Relaxed structures: P63mc BeO(10-10) on R-3m CuAlO2(11-20)

5 cells of BeO(10-10) on 2 of CuAlO2(11-20), with [1-213] along [1-100]; the film is strained by −1.1% and −4.5% in the plane and +1.4% along its normal. The learned potential PET-MAD placed the film on the substrate, for up to three pairs of terminations. DFT then relaxed up to 6 Å on each side of the interface, with the rest of the substrate held and the rest of the film rigid, and the same atoms of each slab alone.

The strained slab of P63mc BeO(10-10) alone (70 Be and 70 O atoms), relaxed in r2SCAN+rVV10:
140
Lattice="4.9092 0 0 -1.6364 11.2967 0 0 0 28" pbc="T T F"
O 0.119 1.622 6.521
O 3.72 3.881 6.521
O 2.41 6.14 6.521
O 1.101 8.4 6.521
O -0.208 10.659 6.521
Be 2.663 0.147 6.771
Be 1.354 2.406 6.771
Be 0.045 4.665 6.771
Be 3.645 6.925 6.771
Be 2.336 9.184 6.771
Be 0.329 0.226 7.206
Be 3.929 2.486 7.206
Be 2.62 4.745 7.206
Be 1.311 7.004 7.206
Be 0.002 9.264 7.206
O 2.567 1.61 7.309
O 1.258 3.869 7.309
O -0.051 6.128 7.309
O 3.549 8.387 7.309
O 2.24 10.647 7.309
O 0.766 0.485 8.87
Be 2.118 1.342 8.922
O 4.365 2.745 8.871
Be 0.808 3.601 8.922
O 3.056 5.004 8.871
Be -0.501 5.861 8.922
O 1.747 7.264 8.87
Be 3.099 8.12 8.922
O 0.439 9.523 8.87
Be 1.79 10.38 8.922
O 3.221 0.484 9.69
Be 4.59 1.355 9.661
O 1.912 2.743 9.69
Be 3.281 3.614 9.661
O 0.603 5.003 9.69
Be 1.971 5.874 9.661
O -0.706 7.262 9.69
Be 0.662 8.133 9.661
O 2.894 9.521 9.69
Be -0.647 10.392 9.661
Be 2.78 0.22 11.245
O 0.11 1.613 11.229
Be 1.471 2.479 11.245
O 3.71 3.872 11.229
Be 0.162 4.739 11.245
O 2.401 6.132 11.229
Be 3.762 6.998 11.245
O 1.092 8.391 11.229
Be 2.453 9.258 11.245
O -0.217 10.65 11.229
Be 0.326 0.219 12.035
Be 3.926 2.479 12.035
Be 2.617 4.738 12.035
Be 1.308 6.997 12.035
Be -0.001 9.257 12.035
O 2.564 1.613 12.051
O 1.255 3.873 12.051
O -0.054 6.132 12.051
O 3.546 8.391 12.051
O 2.237 10.651 12.051
O 0.765 0.483 13.589
Be 2.126 1.35 13.605
O 4.365 2.743 13.589
Be 0.817 3.609 13.605
O 3.056 5.002 13.589
Be -0.492 5.869 13.605
O 1.747 7.261 13.589
Be 3.108 8.128 13.605
O 0.438 9.521 13.589
Be 1.798 10.387 13.605
O 3.219 0.484 14.411
Be 4.58 1.349 14.394
O 1.909 2.743 14.411
Be 3.271 3.608 14.394
O 0.6 5.002 14.411
Be 1.962 5.868 14.394
O -0.709 7.262 14.411
Be 0.653 8.127 14.394
O 2.891 9.521 14.411
Be -0.656 10.386 14.394
O 0.11 1.613 15.949
O 3.71 3.872 15.949
O 2.401 6.132 15.949
O 1.092 8.391 15.949
O -0.217 10.65 15.949
Be 2.78 0.22 15.964
Be 1.471 2.479 15.964
Be 0.162 4.739 15.964
Be 3.762 6.998 15.964
Be 2.453 9.258 15.964
Be 0.326 0.219 16.754
O 2.564 1.613 16.771
Be 3.926 2.479 16.754
O 1.255 3.873 16.771
Be 2.617 4.738 16.754
O -0.054 6.132 16.771
Be 1.308 6.997 16.754
O 3.546 8.391 16.771
Be -0.001 9.257 16.754
O 2.237 10.651 16.771
O 0.768 0.484 18.304
Be 2.133 1.354 18.333
O 4.368 2.744 18.304
Be 0.824 3.613 18.333
O 3.059 5.003 18.304
Be -0.486 5.872 18.333
O 1.75 7.262 18.304
Be 3.114 8.132 18.333
O 0.441 9.521 18.304
Be 1.805 10.391 18.333
O 3.221 0.486 19.123
Be 4.57 1.341 19.066
O 1.912 2.746 19.123
Be 3.261 3.6 19.066
O 0.603 5.005 19.123
Be 1.952 5.86 19.066
O -0.706 7.265 19.123
Be 0.643 8.119 19.066
O 2.894 9.524 19.123
Be -0.666 10.378 19.066
O 0.119 1.612 20.673
O 3.719 3.871 20.673
O 2.41 6.13 20.673
O 1.101 8.39 20.673
O -0.208 10.649 20.673
Be 2.787 0.227 20.776
Be 1.478 2.487 20.776
Be 0.169 4.746 20.776
Be 3.769 7.005 20.776
Be 2.46 9.265 20.776
Be 0.212 0.148 21.207
Be 3.812 2.407 21.207
Be 2.503 4.667 21.207
Be 1.194 6.926 21.207
Be -0.115 9.185 21.207
O 2.577 1.622 21.468
O 1.268 3.881 21.468
O -0.042 6.14 21.468
O 3.559 8.4 21.468
O 2.249 10.659 21.468
